Relaxed structures: F-43m ZnS(100) on I4/mmm Ba4Sb2O(001)

2 cells of ZnS(100) on 1 of Ba4Sb2O(001), with [001] along [010]; the film is strained by −2.2% and −2.2% in the plane and +2.7% along its normal. The learned potential PET-MAD placed the film on the substrate, for up to three pairs of terminations. DFT then relaxed up to 6 Å on each side of the interface, with the rest of the substrate held and the rest of the film rigid, and the same atoms of each slab alone.

The strained slab of F-43m ZnS(100) alone (14 S and 14 Zn atoms), relaxed in r2SCAN+rVV10:
28
Lattice="5.2513 0 0 0 5.2513 0 0 0 30.24" pbc="T T F"
Zn 1.762 1.772 6.57
S 3.249 0.289 6.794
S 0.282 3.259 6.797
Zn 4.392 1.772 8.219
Zn 1.769 4.397 8.22
S 0.465 0.471 9.608
S 3.069 3.074 9.609
Zn 1.768 1.772 10.995
Zn 4.393 4.398 10.974
S 3.078 0.458 12.361
S 0.452 3.084 12.361
Zn 4.391 1.771 13.74
Zn 1.765 4.396 13.74
S 0.452 0.458 15.119
S 3.078 3.084 15.119
Zn 1.765 1.771 16.499
Zn 4.391 4.396 16.499
S 3.078 0.458 17.878
S 0.452 3.084 17.878
Zn 4.39 1.771 19.235
Zn 1.765 4.397 19.256
S 0.441 0.47 20.63
S 3.088 3.072 20.63
Zn 1.761 1.774 22.017
Zn 4.387 4.399 22.016
S 2.908 0.292 23.441
S 0.622 3.259 23.444
Zn 4.391 1.776 23.67

The interface (12 Ba, 3 O, 14 S, 6 Sb and 14 Zn atoms), relaxed in r2SCAN+rVV10:
49
Lattice="5.2513 0 0 0 5.2513 0 0 0 60.48" pbc="T T F"
Ba 0 0.003 6.51
Sb 2.627 2.626 7.077
O 0.005 0.003 9.146
Ba 2.623 0 9.494
Ba 0.003 2.629 9.497
Sb 2.626 2.626 12.132
Ba 0 0 12.731
Ba 2.626 2.626 15.631
Sb 0 0 16.23
Ba 2.626 0 18.739
Ba 0 2.626 18.739
O 2.626 2.626 18.739
Sb 0 0 21.247
Ba 2.626 2.626 21.847
Ba 0 0 24.746
Sb 2.626 2.626 25.346
O 0.004 0.004 27.539
Ba 2.629 0.007 27.829
Ba 0.001 2.63 27.832
Sb 2.629 2.641 30.383
Ba 0.025 0 31.187
S 0.014 0.739 34.244
Zn 1.176 1.742 35.81
Zn 4.268 4.846 35.825
S 2.711 0.674 37.148
S 0.097 3.3 37.141
Zn 4.007 2.014 38.538
Zn 1.411 4.603 38.547
S 0.083 0.684 39.906
S 2.712 3.307 39.935
Zn 1.397 1.996 41.301
Zn 4.023 4.622 41.301
S 2.71 0.683 42.681
S 0.085 3.309 42.681
Zn 4.023 1.996 44.06
Zn 1.397 4.622 44.06
S 0.085 0.683 45.439
S 2.71 3.309 45.439
Zn 1.397 1.996 46.818
Zn 4.023 4.622 46.818
S 2.711 0.683 48.208
S 0.085 3.309 48.182
Zn 4.037 2.014 49.572
Zn 1.379 4.607 49.573
S 0.083 0.686 50.96
S 2.711 3.313 50.961
Zn 1.7 1.699 52.268
Zn 3.72 4.93 52.273
S 2.705 0.686 53.895

The strained slab of F-43m ZnS(100) alone (14 S and 14 Zn atoms), relaxed in r2SCAN+rVV10:
28
Lattice="5.2513 0 0 0 5.2513 0 0 0 33.6" pbc="T T F"
S 0.084 0.7 6.946
Zn 1.092 1.695 8.585
Zn 4.338 4.942 8.584
S 2.713 0.692 9.902
S 0.088 3.32 9.902
Zn 4.008 2.023 11.29
Zn 1.417 4.615 11.291
S 0.086 0.693 12.655
S 2.712 3.318 12.676
Zn 1.399 2.006 14.041
Zn 4.025 4.631 14.041
S 2.712 0.693 15.42
S 0.086 3.318 15.42
Zn 4.025 2.006 16.799
Zn 1.399 4.631 16.799
S 0.086 0.693 18.178
S 2.712 3.318 18.178
Zn 1.399 2.006 19.558
Zn 4.025 4.631 19.558
S 2.712 0.693 20.947
S 0.086 3.319 20.922
Zn 4.038 2.023 22.312
Zn 1.381 4.617 22.312
S 0.085 0.695 23.7
S 2.713 3.322 23.7
Zn 1.702 1.708 25.008
Zn 3.722 4.939 25.013
S 2.707 0.696 26.635
